Relaxed structures from a DFT study of an adlayer of C6H6 on Si-terminated C54-TiSi2(111)

They can include metastable forms and reference structures, such as a clean host or a free molecule. Learned potentials proposed many of the starting structures, and made any amorphous part.

A slab (C48H48Si64Ti32), relaxed in rev-vdW-DF2 with the first 40 atoms held:
192
Lattice="13.9682 0 0 -5.9337 13.0041 0 0 0 25" pbc="T T F"
Si 10.981 0.555 6
Si 1.509 2.181 6
Si 6.006 3.806 6
Si 10.502 5.432 6
Si 1.03 7.057 6
Si 5.526 8.683 6
Si -3.946 10.308 6
Si 0.551 11.934 6
Si 8.08 1.548 6.934
Si -1.392 3.174 6.934
Si 3.104 4.799 6.934
Si 7.601 6.425 6.934
Si -1.871 8.05 6.934
Si 2.625 9.676 6.934
Si 7.122 11.301 6.934
Si -2.35 12.927 6.934
Ti 13.449 0.798 7.256
Ti 3.977 2.423 7.256
Ti 8.473 4.049 7.256
Ti -0.999 5.674 7.256
Ti 3.498 7.3 7.256
Ti 7.994 8.925 7.256
Ti -1.478 10.551 7.256
Ti 3.019 12.176 7.256
Ti 6.051 0.165 8.19
Ti 10.548 1.791 8.19
Ti 1.076 3.416 8.19
Ti 5.572 5.042 8.19
Ti 10.068 6.667 8.19
Ti 0.597 8.293 8.19
Ti 5.093 9.918 8.19
Ti -4.379 11.544 8.19
Si 1.948 1.04 8.512
Si 6.445 2.666 8.512
Si 10.941 4.291 8.512
Si 1.469 5.917 8.512
Si 5.965 7.542 8.512
Si -3.506 9.168 8.512
Si 0.99 10.793 8.512
Si 5.486 12.419 8.512
Si 8.482 0.495 9.425
Si 7.982 5.345 9.448
Si -1.467 6.971 9.443
Si -1.964 11.843 9.446
Si 12.969 2.09 9.465
Si 3.502 3.703 9.48
Si 3.016 8.599 9.45
Si 7.513 10.208 9.469
Si 4.303 1.3 9.742
Si 8.834 2.938 9.732
Si -0.655 4.536 9.736
Si 3.839 6.164 9.748
Si -1.121 9.425 9.727
Si 3.361 11.038 9.719
Si 7.861 12.664 9.744
Si 8.331 7.806 9.752
Si 10.897 0.633 10.487
Si 1.417 2.243 10.495
Si 5.954 3.847 10.528
Si 10.44 5.516 10.512
Si 0.946 7.148 10.498
Si 5.418 8.73 10.466
Si -4.014 10.348 10.523
Si 0.491 12.033 10.525
Ti 6.85 1.493 11.136
Ti 11.256 3.115 11.15
Ti 1.754 4.748 11.127
Ti 6.255 6.342 11.14
Ti -3.121 7.982 11.139
Ti 1.333 9.638 11.146
Ti 5.757 11.228 11.125
Ti -3.699 12.842 11.136
Ti 2.967 12.388 11.781
Ti 13.398 0.957 11.873
Ti 8.452 4.222 11.888
Ti -1.027 5.846 11.85
Ti 3.414 7.502 11.866
Ti -1.522 10.713 11.869
Ti 3.99 2.554 12.035
Ti 7.982 9.047 12.006
Si 4.741 0.19 12.268
Si 8.713 6.727 12.293
Si 4.048 5.129 12.592
Si 8.05 11.588 12.585
Si 9.036 1.831 12.728
Si -0.505 3.481 12.679
Si -0.855 8.349 12.652
Si 3.489 10.082 12.72
Si 11.044 0.442 12.835
Si 1.523 2.11 12.825
Si 1.113 6.906 12.85
Si 5.48 8.719 12.759
Si 6.14 3.78 12.892
Si 10.637 5.292 12.882
Si -3.84 10.233 12.881
Si 0.7 11.617 12.924
H 3.597 3.177 13.862
H 8.522 4.337 13.905
H -1.479 10.87 13.888
C 3.935 1.011 14.023
H 13.256 1.142 14.047
C 7.942 7.636 14.031
H 3.345 7.661 13.961
H 3.274 0.116 14.055
C 3.007 2.219 14.138
H -2.598 8.033 14.077
H 7.229 1.587 14.196
H 7.448 6.649 14.172
C 2.518 6.922 14.234
C 6.81 8.656 14.18
C -2.339 10.191 14.239
H 6.296 11.264 14.195
C 12.44 0.383 14.262
H 11.759 3.011 14.287
C 7.621 3.722 14.266
H 2.351 4.78 14.325
C 3.174 5.533 14.343
H -1.279 5.936 14.301
H 7.296 9.652 14.274
C 7.14 11.985 14.31
C 8.087 2.26 14.431
C -1.405 3.774 14.42
C -2.083 5.158 14.416
C -1.795 8.753 14.37
C 2.87 10.505 14.537
C 1.733 11.557 14.581
H 2.24 12.552 14.588
H 2.388 9.538 14.796
H 5.857 0.429 15.005
C 4.913 0.951 15.149
H 9.947 7.811 15.055
C 8.87 7.873 15.186
C 2.596 2.528 15.538
C 7.253 4.426 15.533
H 6.736 5.387 15.472
C 1.985 7.433 15.547
C 6.124 8.409 15.515
C -2.766 10.843 15.512
H -3.308 11.791 15.46
C 11.843 0.799 15.578
H 11.077 1.576 15.601
C 3.947 5.363 15.608
H 1.169 8.158 15.558
H 5.04 8.482 15.612
H 4.877 10.746 15.583
H 8.592 10.911 15.631
C 7.831 11.696 15.604
H 0.005 2.666 15.73
H 1.76 3.206 15.695
C -0.717 3.484 15.706
H 4.709 4.58 15.654
C 11.177 5.416 15.724
C -1.338 8.376 15.729
C 3.793 10.83 15.682
C 8.573 1.902 15.789
H 10.255 5.995 15.754
H -0.809 7.427 15.849
H 9.053 0.928 15.922
C 1.032 11.41 15.914
H -0.055 11.483 15.998
C 4.589 1.419 16.375
C 8.349 8.099 16.416
C 3.339 2.11 16.589
C 6.911 8.156 16.584
C 12.304 0.276 16.734
C 7.616 3.936 16.738
C 3.655 6.084 16.712
C 2.556 7.034 16.705
C -2.441 10.319 16.716
C 7.448 12.309 16.745
C -1.656 9.104 16.824
C 8.351 2.691 16.863
C -1.093 4.08 16.859
C 11.702 4.932 16.869
C 3.247 11.162 16.877
C 1.802 11.232 17.012
H 5.285 1.287 17.207
H 9.008 8.217 17.279
H 3.039 2.388 17.602
H 7.361 4.497 17.642
H 4.207 5.916 17.641
H 6.466 8.018 17.573
H -2.755 10.834 17.627
H 11.882 0.619 17.682
H 2.186 7.433 17.653
H 3.886 11.354 17.743
H 7.924 12.05 17.695
H -0.61 3.815 17.803
H 11.207 5.142 17.822
H -1.341 8.764 17.813
H 8.692 2.375 17.852
H 1.345 11.156 18.002

A slab (C48H48Si64Ti32), relaxed in rev-vdW-DF2 with the first 40 atoms held:
192
Lattice="13.9682 0 0 -5.9337 13.0041 0 0 0 25" pbc="T T F"
Si 10.981 0.555 6
Si 1.509 2.181 6
Si 6.006 3.806 6
Si 10.502 5.432 6
Si 1.03 7.057 6
Si 5.526 8.683 6
Si -3.946 10.308 6
Si 0.551 11.934 6
Si 8.08 1.548 6.934
Si -1.392 3.174 6.934
Si 3.104 4.799 6.934
Si 7.601 6.425 6.934
Si -1.871 8.05 6.934
Si 2.625 9.676 6.934
Si 7.122 11.301 6.934
Si -2.35 12.927 6.934
Ti 13.449 0.798 7.256
Ti 3.977 2.423 7.256
Ti 8.473 4.049 7.256
Ti -0.999 5.674 7.256
Ti 3.498 7.3 7.256
Ti 7.994 8.925 7.256
Ti -1.478 10.551 7.256
Ti 3.019 12.176 7.256
Ti 6.051 0.165 8.19
Ti 10.548 1.791 8.19
Ti 1.076 3.416 8.19
Ti 5.572 5.042 8.19
Ti 10.068 6.667 8.19
Ti 0.597 8.293 8.19
Ti 5.093 9.918 8.19
Ti -4.379 11.544 8.19
Si 1.948 1.04 8.512
Si 6.445 2.666 8.512
Si 10.941 4.291 8.512
Si 1.469 5.917 8.512
Si 5.965 7.542 8.512
Si -3.506 9.168 8.512
Si 0.99 10.793 8.512
Si 5.486 12.419 8.512
Si 7.98 5.349 9.443
Si -1.462 6.968 9.444
Si 3.012 8.613 9.45
Si 8.466 0.486 9.455
Si 12.969 2.085 9.469
Si 3.494 3.718 9.465
Si 7.518 10.216 9.468
Si -1.96 11.848 9.468
Si 8.823 2.931 9.741
Si -0.657 4.535 9.737
Si 3.835 6.167 9.733
Si 8.33 7.805 9.742
Si -1.133 9.422 9.73
Si 3.356 11.061 9.739
Si 4.323 1.291 9.753
Si 7.867 12.668 9.754
Si 10.89 0.619 10.497
Si 1.432 2.242 10.504
Si 5.92 3.865 10.495
Si 10.432 5.515 10.5
Si 0.953 7.13 10.501
Si 5.427 8.74 10.462
Si -4.022 10.363 10.521
Si 0.47 12.008 10.502
Ti 11.241 3.11 11.149
Ti 6.251 6.349 11.134
Ti -3.135 7.98 11.12
Ti 1.314 9.621 11.146
Ti 5.78 11.226 11.144
Ti 6.766 1.494 11.163
Ti 1.777 4.732 11.158
Ti -3.674 12.858 11.165
Ti 3.406 7.492 11.85
Ti 13.446 0.962 11.889
Ti 3.968 2.611 11.889
Ti 8.443 4.252 11.867
Ti -1.025 5.848 11.862
Ti -1.516 10.717 11.881
Ti 2.986 12.408 11.867
Ti 7.976 9.052 11.967
Si 8.697 6.749 12.309
Si -0.447 3.474 12.621
Si 4.039 5.136 12.63
Si -0.872 8.35 12.614
Si 3.544 10.03 12.621
Si 4.535 0.215 12.653
Si 9.015 1.887 12.673
Si 8.048 11.572 12.652
Si 11.082 0.533 12.846
Si 6.103 3.816 12.842
Si 5.497 8.636 12.763
Si 0.647 11.81 12.843
Si 1.626 2.141 12.863
Si 10.629 5.317 12.854
Si 1.117 6.933 12.861
Si -3.849 10.168 12.872
H 8.45 4.416 13.871
H 3.367 7.677 13.934
H 13.353 1.097 14.037
H 3.918 2.722 14.003
H -1.596 10.843 14.033
H 2.799 12.704 13.985
C 7.939 7.641 14.054
H -2.572 7.932 14.106
H 11.833 3.07 14.245
C 7.557 3.773 14.201
H -1.225 5.998 14.191
H 7.506 6.623 14.196
C 6.731 8.57 14.25
H 6.205 11.291 14.166
C 2.057 11.88 14.245
H -3.195 12.897 14.192
C 12.487 0.4 14.285
H 7.25 1.621 14.312
C 3.053 2.033 14.285
H 2.336 4.806 14.261
C -2.024 5.214 14.331
C 2.542 6.952 14.251
C -1.787 8.69 14.342
C -2.418 10.097 14.286
C 3.592 0.592 14.368
C 8.098 2.341 14.395
C -1.335 3.839 14.355
C 3.164 5.546 14.364
H 7.125 9.59 14.416
C 2.852 10.568 14.377
C 7.082 11.959 14.352
H 2.105 9.768 14.567
H 9.921 7.952 15.101
C 8.844 7.898 15.225
H 6.487 5.338 15.41
C 7.149 4.472 15.466
H 4.749 10.181 15.547
H 6.572 0.01 15.568
C 11.951 0.901 15.595
H 11.304 1.776 15.604
C 2.572 2.574 15.597
H 1.946 3.462 15.605
C -0.622 3.587 15.636
C 11.26 5.509 15.644
C 2.053 7.509 15.555
H 4.973 8.101 15.635
C 6.059 8.158 15.552
H 1.337 8.332 15.552
C -2.978 10.57 15.595
C 3.765 10.649 15.567
H -3.681 11.404 15.6
C 1.472 12.314 15.558
C 4.193 0.245 15.683
C 8.77 2.133 15.704
H 0.126 2.793 15.666
H 4.548 4.459 15.729
C 3.848 5.295 15.664
H 10.342 6.094 15.672
H -0.56 7.458 15.724
C -1.213 8.332 15.665
H 8.313 10.707 15.729
C 7.666 11.586 15.675
H -1.146 12.339 15.746
H 9.362 1.226 15.832
C 8.297 8.006 16.46
C 6.858 7.914 16.614
C 8.584 2.967 16.75
C 7.672 4.093 16.652
C 2.539 7.049 16.729
C 3.335 11.251 16.697
C 2.064 11.949 16.718
C 12.328 0.343 16.764
C 3.909 0.933 16.81
C 2.99 2.05 16.769
C -0.99 4.205 16.781
C -2.166 5.051 16.791
C 3.54 6 16.774
C -1.582 8.968 16.799
C -2.565 10.032 16.762
C 7.327 12.24 16.806
H 8.937 8.142 17.336
H 7.404 4.642 17.558
H 6.422 7.66 17.584
H 3.963 11.261 17.591
H 11.948 0.759 17.701
H 2.654 2.503 17.706
H 9.074 2.764 17.706
H -0.485 3.969 17.722
H 11.325 5.288 17.746
H 4.018 5.76 17.727
H 2.188 7.494 17.664
H -2.964 10.423 17.702
H 1.651 12.298 17.668
H 4.325 0.616 17.769
H -1.185 8.641 17.763
H 7.732 11.918 17.77
